Relaxed structures: P63/mmc Hf(0001) on R3m KNO3(11-20)

6 cells of Hf(0001) on 2 of KNO3(11-20), with [1-210] along [1-102]; the film is strained by −0.4% and −1.4% in the plane and +0.4% along its normal. The learned potential PET-MAD placed the film on the substrate, for up to three pairs of terminations. DFT then relaxed up to 6 Å on each side of the interface, with the rest of the substrate held and the rest of the film rigid, and the same atoms of each slab alone.

The interface (30 Hf, 14 K, 14 N and 42 O atoms), relaxed in r2SCAN+rVV10:
100
Lattice="1.2526 6.1993 0 -8.3399 0 0 0 0 44.8" pbc="T T F"
O -5.06 4.579 7.235
O -0.89 4.579 7.235
K -4.223 0.008 8.097
K -0.053 0.008 8.097
O -4.384 2.702 8.089
O -0.214 2.702 8.089
N -5.079 3.734 8.159
N -0.909 3.734 8.159
O -5.778 3.95 9.182
O -1.608 3.95 9.182
O -6.394 0.816 9.747
O -2.224 0.816 9.747
N -5.922 0.388 10.824
N -1.752 0.388 10.824
K -3.597 3.033 10.829
K 0.573 3.033 10.829
O -3.709 5.784 10.81
O 0.461 5.784 10.81
O -6.378 0.8 11.914
O -2.208 0.8 11.914
O -5.747 3.922 12.487
O -1.577 3.922 12.487
O -4.323 2.677 13.579
O -0.153 2.677 13.579
N -5.282 3.496 13.579
N -1.112 3.496 13.579
K -2.977 6.131 13.579
K 1.193 6.131 13.579
O -5.747 3.922 14.671
O -1.577 3.922 14.671
O -6.373 0.823 15.205
O -2.203 0.823 15.205
N -5.908 0.396 16.297
N -1.738 0.396 16.297
K -3.603 3.031 16.297
K 0.567 3.031 16.297
O -3.697 5.776 16.297
O 0.473 5.776 16.297
O -6.373 0.823 17.389
O -2.203 0.823 17.389
O -5.747 3.922 17.923
O -1.577 3.922 17.923
O -4.323 2.677 19.015
O -0.153 2.677 19.015
N -5.282 3.496 19.015
N -1.112 3.496 19.015
K -2.977 6.131 19.015
K 1.193 6.131 19.015
O -5.747 3.922 20.107
O -1.577 3.922 20.107
O -2.278 0.945 20.538
O -6.471 0.856 20.743
N -1.553 0.708 21.525
O 0.376 5.839 21.596
N -5.651 0.69 21.672
O -3.596 5.908 21.666
K -3.573 3.251 21.766
K 0.603 3.231 22
O -1.476 1.549 22.482
O -5.608 1.516 22.644
K -7.763 0.154 23.824
K -3.38 0.351 23.911
O -5.619 3.969 24.705
O -1.482 4.018 24.762
O 0.198 2.445 25.024
N -1.07 2.909 25.484
N -6.32 4.557 25.797
O -3.867 1.985 25.935
O -1.497 0.168 25.963
O -3.305 5.489 25.959
Hf -4.434 3.855 26.448
Hf -1.433 4.869 26.709
Hf -7.394 2.887 26.875
Hf -2.103 1.821 27.097
Hf -6.885 5.995 27.1
Hf -5.042 0.82 27.178
Hf -0.25 1.606 29.537
Hf -5.633 2.695 29.487
Hf -2.741 3.707 29.474
Hf 0.253 4.674 29.527
Hf -3.286 0.536 29.598
Hf -5.074 5.693 29.651
Hf -5.096 0.879 32.062
Hf -2.107 1.912 32.062
Hf -7.459 2.945 32.062
Hf -4.47 3.979 32.062
Hf -1.481 5.012 32.062
Hf -6.832 6.045 32.062
Hf -3.298 0.552 34.628
Hf -0.31 1.585 34.628
Hf -5.661 2.619 34.628
Hf -2.672 3.652 34.628
Hf 0.317 4.685 34.628
Hf -5.035 5.718 34.628
Hf -5.091 0.889 37.063
Hf -2.102 1.922 37.063
Hf -7.453 2.955 37.063
Hf -4.465 3.988 37.063
Hf -1.476 5.022 37.063
Hf -6.827 6.055 37.063

The slab of R3m KNO3(11-20) alone (14 K, 14 N and 42 O atoms), relaxed in r2SCAN+rVV10:
70
Lattice="1.2526 6.1993 0 -8.3399 0 0 0 0 32" pbc="T T F"
O -5.06 4.579 6.942
O -0.89 4.579 6.942
K -4.223 0.008 7.803
K -0.053 0.008 7.803
O -4.384 2.702 7.795
O -0.214 2.702 7.795
N -5.079 3.734 7.865
N -0.909 3.734 7.865
O -5.778 3.95 8.889
O -1.608 3.95 8.889
O -6.394 0.816 9.453
O -2.224 0.816 9.453
N -5.922 0.388 10.53
N -1.752 0.388 10.53
K -3.597 3.033 10.535
K 0.573 3.033 10.535
O -3.709 5.784 10.517
O 0.461 5.784 10.517
O -6.378 0.8 11.621
O -2.208 0.8 11.621
O -5.747 3.922 12.193
O -1.577 3.922 12.193
O -4.323 2.677 13.285
O -0.153 2.677 13.285
N -5.282 3.496 13.285
N -1.112 3.496 13.285
K -2.977 6.131 13.285
K 1.193 6.131 13.285
O -5.747 3.922 14.377
O -1.577 3.922 14.377
O -6.373 0.823 14.911
O -2.203 0.823 14.911
N -5.908 0.396 16.003
N -1.738 0.396 16.003
K -3.603 3.031 16.003
K 0.567 3.031 16.003
O -3.697 5.776 16.003
O 0.473 5.776 16.003
O -6.373 0.823 17.096
O -2.203 0.823 17.096
O -5.747 3.922 17.629
O -1.577 3.922 17.629
O -4.323 2.677 18.722
O -0.153 2.677 18.722
N -5.282 3.496 18.722
N -1.112 3.496 18.722
K -2.977 6.131 18.722
K 1.193 6.131 18.722
O -5.747 3.922 19.814
O -1.577 3.922 19.814
O -6.369 0.805 20.377
O -2.199 0.805 20.377
N -5.913 0.393 21.47
N -1.743 0.393 21.47
K -3.605 3.029 21.464
K 0.565 3.029 21.464
O -3.702 5.784 21.487
O 0.468 5.784 21.486
O -6.385 0.826 22.548
O -2.215 0.826 22.547
O -5.784 3.96 23.103
O -1.614 3.959 23.103
N -5.066 3.752 24.117
N -0.896 3.752 24.117
K -4.204 0.022 24.191
K -0.034 0.022 24.191
O -4.364 2.72 24.183
O -0.194 2.72 24.183
O -5.034 4.605 25.036
O -0.864 4.605 25.035

The strained slab of P63/mmc Hf(0001) alone (30 Hf atoms), relaxed in r2SCAN+rVV10:
30
Lattice="1.2526 6.1993 0 -8.3399 0 0 0 0 23.04" pbc="T T F"
Hf -5.035 0.918 6.558
Hf -2.047 1.95 6.556
Hf -7.397 2.985 6.557
Hf -4.41 4.017 6.557
Hf -1.419 5.052 6.557
Hf -6.772 6.083 6.557
Hf -3.265 0.596 8.94
Hf -0.276 1.63 8.938
Hf -5.627 2.663 8.939
Hf -2.638 3.696 8.937
Hf 0.35 4.729 8.939
Hf -5.001 5.763 8.939
Hf -5.052 0.935 11.519
Hf -2.063 1.968 11.519
Hf -7.414 3.001 11.519
Hf -4.425 4.034 11.519
Hf -1.437 5.067 11.519
Hf -6.788 6.101 11.519
Hf -3.254 0.608 14.085
Hf -0.265 1.641 14.085
Hf -5.616 2.674 14.085
Hf -2.628 3.708 14.085
Hf 0.361 4.741 14.085
Hf -4.99 5.774 14.085
Hf -5.046 0.944 16.52
Hf -2.058 1.978 16.52
Hf -7.409 3.011 16.52
Hf -4.42 4.044 16.52
Hf -1.431 5.077 16.52
Hf -6.783 6.111 16.52
